Relaxed structures: R-3m PtCoO2(0001) on Fd-3m NdPt2(111)

4 cells of PtCoO2(0001) on 1 of NdPt2(111), with [11-20] along [10-1]; the film is strained by −2.8% and −2.8% in the plane and +1.3% along its normal. The learned potential PET-MAD placed the film on the substrate, for up to three pairs of terminations. DFT then relaxed up to 6 Å on each side of the interface, with the rest of the substrate held and the rest of the film rigid, and the same atoms of each slab alone.

The interface (8 Co, 6 Nd, 16 O and 20 Pt atoms), relaxed in r2SCAN+rVV10:
50
Lattice="5.473 0 0 -2.7365 4.7397 0 0 0 38.4" pbc="T T F"
Pt 2.736 0.031 7.242
Pt 1.391 2.363 7.238
Pt 4.085 2.362 7.238
Nd 5.471 0.003 8.331
Pt -0.001 3.158 9.442
Nd 2.733 1.581 9.928
Pt 0 1.58 11.656
Pt -1.368 3.95 11.656
Pt 1.368 3.95 11.656
Nd 2.736 1.58 13.331
Pt 0 0 13.849
Nd -0.002 3.161 14.614
Pt 1.383 0.8 16.047
Pt 2.735 3.142 16.047
Pt 4.089 0.799 16.051
Pt 2.74 1.578 18.308
Nd 0.015 3.152 18.373
Nd -2.723 4.732 18.662
Pt 2.744 1.576 20.874
Pt -1.329 3.927 20.948
Pt 0.013 1.596 20.951
Pt 1.361 3.931 20.951
O 0.02 1.564 23.206
O 2.757 1.568 23.159
O -1.349 3.938 23.205
O 1.392 3.94 23.206
Co 1.39 0.778 24.168
Co 4.125 0.778 24.169
Co 0.021 3.147 24.181
Co 2.758 3.146 24.169
O -1.35 2.356 25.183
O 1.393 2.356 25.183
O -2.715 4.727 25.184
O 0.021 4.731 25.183
Pt -1.344 2.358 27.184
Pt 1.392 2.358 27.184
Pt -2.712 4.728 27.184
Pt 0.024 4.728 27.184
O -1.339 2.36 29.153
O 1.397 2.36 29.153
O -2.708 4.73 29.153
O 0.029 4.73 29.153
Co 0.028 1.57 30.191
Co 2.765 1.57 30.191
Co -1.34 3.94 30.191
Co 1.397 3.94 30.191
O 1.397 0.781 31.097
O 4.134 0.781 31.097
O 0.029 3.151 31.097
O 2.765 3.151 31.097

The strained slab of R-3m PtCoO2(0001) alone (8 Co, 16 O and 8 Pt atoms), relaxed in r2SCAN+rVV10:
32
Lattice="5.473 0 0 -2.7365 4.7397 0 0 0 24" pbc="T T F"
Pt 0.032 1.557 7.014
Pt 2.768 1.557 7.014
Pt -1.337 3.927 7.014
Pt 1.4 3.927 7.014
O 0.028 1.556 9.11
O 2.765 1.556 9.11
O -1.34 3.926 9.11
O 1.397 3.926 9.11
Co 1.396 0.766 10.104
Co 4.133 0.766 10.104
Co 0.028 3.136 10.104
Co 2.764 3.136 10.104
O -1.34 2.345 11.113
O 1.397 2.345 11.113
O -2.708 4.715 11.113
O 0.029 4.715 11.113
Pt -1.338 2.346 13.123
Pt 1.399 2.346 13.123
Pt -2.706 4.716 13.123
Pt 0.031 4.716 13.123
O -1.333 2.348 15.091
O 1.404 2.348 15.091
O -2.701 4.718 15.091
O 0.035 4.718 15.091
Co 0.035 1.558 16.13
Co 2.771 1.558 16.13
Co -1.333 3.928 16.13
Co 1.403 3.928 16.13
O 1.403 0.769 17.035
O 4.14 0.769 17.035
O 0.035 3.139 17.035
O 2.772 3.139 17.035

The interface (8 Co, 6 Nd, 16 O and 20 Pt atoms), relaxed in r2SCAN+rVV10:
50
Lattice="5.473 0 0 -2.7365 4.7397 0 0 0 38.4" pbc="T T F"
Nd -0.001 0.01 6.694
Pt 2.743 0.013 8.219
Pt 1.388 2.369 8.222
Pt 4.107 2.363 8.214
Nd 0.001 0.004 9.984
Pt 0 3.16 10.504
Nd 2.734 1.583 11.07
Pt 0 1.58 12.768
Pt -1.368 3.95 12.768
Pt 1.368 3.95 12.768
Nd 2.733 1.583 14.473
Pt 5.466 0.006 14.972
Nd -0.004 3.164 15.65
Pt 1.363 0.789 17.192
Pt 4.112 0.788 17.2
Pt 2.737 3.169 17.192
Nd 0.003 3.163 19.133
Pt 2.736 1.583 19.348
Pt 0.008 0.003 21.536
Pt 2.745 0.041 21.543
Pt 1.412 2.351 21.544
Pt 4.079 2.352 21.541
O 0.008 0.003 23.726
O -1.344 2.381 23.728
O 1.361 2.382 23.728
O 0.009 4.725 23.728
Co 0.008 1.589 24.712
Co 2.745 1.583 24.711
Co -1.355 3.95 24.712
Co 1.371 3.95 24.712
O 1.379 0.794 25.719
O 4.112 0.794 25.719
O 0.009 3.163 25.73
O 2.745 3.161 25.719
Pt 1.379 0.793 27.728
Pt 4.115 0.793 27.728
Pt 0.01 3.163 27.728
Pt 2.747 3.163 27.728
O 1.383 0.796 29.696
O 4.12 0.796 29.696
O 0.015 3.166 29.696
O 2.752 3.166 29.696
Co 0.015 0.006 30.735
Co 2.751 0.006 30.735
Co -1.354 2.376 30.735
Co 1.383 2.376 30.735
O 0.015 1.587 31.64
O 2.751 1.587 31.64
O -1.353 3.956 31.64
O 1.383 3.956 31.64

The interface (8 Co, 6 Nd, 16 O and 20 Pt atoms), relaxed in r2SCAN+rVV10:
50
Lattice="5.473 0 0 -2.7365 4.7397 0 0 0 38.4" pbc="T T F"
Pt 2.736 0.031 7.496
Pt 1.391 2.363 7.492
Pt 4.085 2.362 7.492
Nd 5.471 0.003 8.584
Pt -0.001 3.158 9.696
Nd 2.733 1.581 10.182
Pt 0 1.58 11.909
Pt -1.368 3.95 11.909
Pt 1.368 3.95 11.909
Nd 2.736 1.58 13.585
Pt -0.001 0.001 14.104
Nd 0.001 3.16 14.829
Pt 1.378 0.792 16.322
Pt 4.095 0.796 16.327
Pt 2.741 3.151 16.321
Pt 2.731 1.588 18.532
Nd -0.003 3.166 18.558
Nd 0.004 0.002 18.88
O -0.003 1.617 20.647
O 1.338 3.941 20.647
O 2.733 1.587 20.681
O -1.343 3.941 20.65
Co 1.373 0.801 21.699
Co 4.094 0.801 21.698
Co -0.003 3.166 21.727
Co 2.734 3.158 21.699
O -0.003 0.007 22.691
O 2.734 0.01 22.698
O 1.369 2.375 22.698
O 4.099 2.374 22.698
Pt -0.002 0.006 24.7
Pt 2.734 0.008 24.705
Pt -1.372 2.376 24.705
Pt 1.367 2.376 24.705
O -0.002 0.006 26.693
O 2.735 0.006 26.693
O -1.37 2.376 26.693
O 1.367 2.376 26.693
Co -0.002 1.586 27.702
Co 2.735 1.586 27.702
Co -1.37 3.956 27.702
Co 1.366 3.956 27.702
O 1.366 0.796 28.669
O 4.103 0.796 28.669
O -0.002 3.166 28.669
O 2.735 3.166 28.669
Pt 1.369 0.827 30.853
Pt 4.105 0.827 30.853
Pt 0 3.197 30.853
Pt 2.737 3.197 30.853

The strained slab of R-3m PtCoO2(0001) alone (8 Co, 16 O and 8 Pt atoms), relaxed in r2SCAN+rVV10:
32
Lattice="5.473 0 0 -2.7365 4.7397 0 0 0 24" pbc="T T F"
O -0.003 1.586 6.926
O 2.733 1.586 6.926
O -1.371 3.956 6.926
O 1.365 3.956 6.926
Co 1.365 0.797 7.843
Co 4.101 0.797 7.843
Co -0.003 3.167 7.843
Co 2.733 3.167 7.843
O -0.003 0.006 8.888
O 2.733 0.006 8.888
O -1.372 2.376 8.888
O 1.365 2.376 8.888
Pt -0.003 0.005 10.872
Pt 2.733 0.005 10.872
Pt -1.371 2.375 10.872
Pt 1.365 2.375 10.872
O 2.733 0.004 12.879
O 5.47 0.004 12.879
O 1.365 2.374 12.879
O 4.101 2.374 12.879
Co -0.004 1.584 13.888
Co 2.733 1.584 13.888
Co -1.372 3.953 13.888
Co 1.364 3.953 13.888
O 1.365 0.794 14.855
O 4.101 0.794 14.855
O -0.004 3.164 14.855
O 2.733 3.164 14.855
Pt 1.367 0.825 17.04
Pt 4.103 0.825 17.04
Pt -0.001 3.195 17.04
Pt 2.735 3.195 17.04
